Relaxed crystal structures

CsSn2Br5 (I4/mcm), relaxed in r2SCAN:
{"group": "I4/mcm", "cell": {"a": 8.577, "c": 15.647}, "sites": [["Cs", "4a", 0, 0, 0.25], ["Sn", "8h", 0.1872, 0.6872, 0], ["Br", "4c", 0, 0, 0], ["Br", "16l", 0.1599, 0.6599, 0.3727]]}

InSn2Cl5 (I4/mcm), relaxed in r2SCAN:
{"group": "I4/mcm", "cell": {"a": 8.059, "c": 14.024}, "sites": [["In", "4a", 0, 0, 0.25], ["Sn", "8h", 0.1774, 0.6774, 0], ["Cl", "4c", 0, 0, 0], ["Cl", "16l", 0.168, 0.668, 0.3657]]}

InSn2ICl4 (I4/mcm), relaxed in r2SCAN:
{"group": "I4/mcm", "cell": {"a": 8.719, "c": 14.119}, "sites": [["In", "4a", 0, 0, 0.25], ["Sn", "8h", 0.1843, 0.6843, 0], ["I", "4c", 0, 0, 0], ["Cl", "16l", 0.1769, 0.6769, 0.3671]]}

InSn2Br4Cl (I4/mcm), relaxed in r2SCAN:
{"group": "I4/mcm", "cell": {"a": 8.198, "c": 14.705}, "sites": [["In", "4a", 0, 0, 0.25], ["Sn", "8h", 0.1764, 0.6764, 0], ["Cl", "4c", 0, 0, 0], ["Br", "16l", 0.1625, 0.6625, 0.3627]]}

GaSn2Br4Cl (I4/mcm), relaxed in r2SCAN:
{"group": "I4/mcm", "cell": {"a": 8.087, "c": 14.504}, "sites": [["Ga", "4a", 0, 0, 0.25], ["Sn", "8h", 0.1726, 0.6726, 0], ["Cl", "4c", 0, 0, 0], ["Br", "16l", 0.1651, 0.6651, 0.3595]]}

CsSn2I4Cl (I4/mcm), relaxed in r2SCAN:
{"group": "I4/mcm", "cell": {"a": 8.69, "c": 17.006}, "sites": [["Cs", "4a", 0, 0, 0.25], ["Sn", "8h", 0.177, 0.677, 0], ["Cl", "4c", 0, 0, 0], ["I", "16l", 0.1595, 0.6595, 0.3729]]}

KSn2Br5 (I4/mcm), relaxed in r2SCAN:
{"group": "I4/mcm", "cell": {"a": 8.418, "c": 14.711}, "sites": [["K", "4a", 0, 0, 0.25], ["Sn", "8h", 0.1802, 0.6802, 0], ["Br", "4c", 0, 0, 0], ["Br", "16l", 0.1639, 0.6639, 0.3631]]}

InSn2I4Cl (I4/mcm), relaxed in r2SCAN:
{"group": "I4/mcm", "cell": {"a": 8.464, "c": 15.923}, "sites": [["In", "4a", 0, 0, 0.25], ["Sn", "8h", 0.1706, 0.6706, 0], ["Cl", "4c", 0, 0, 0], ["I", "16l", 0.1632, 0.6632, 0.3618]]}
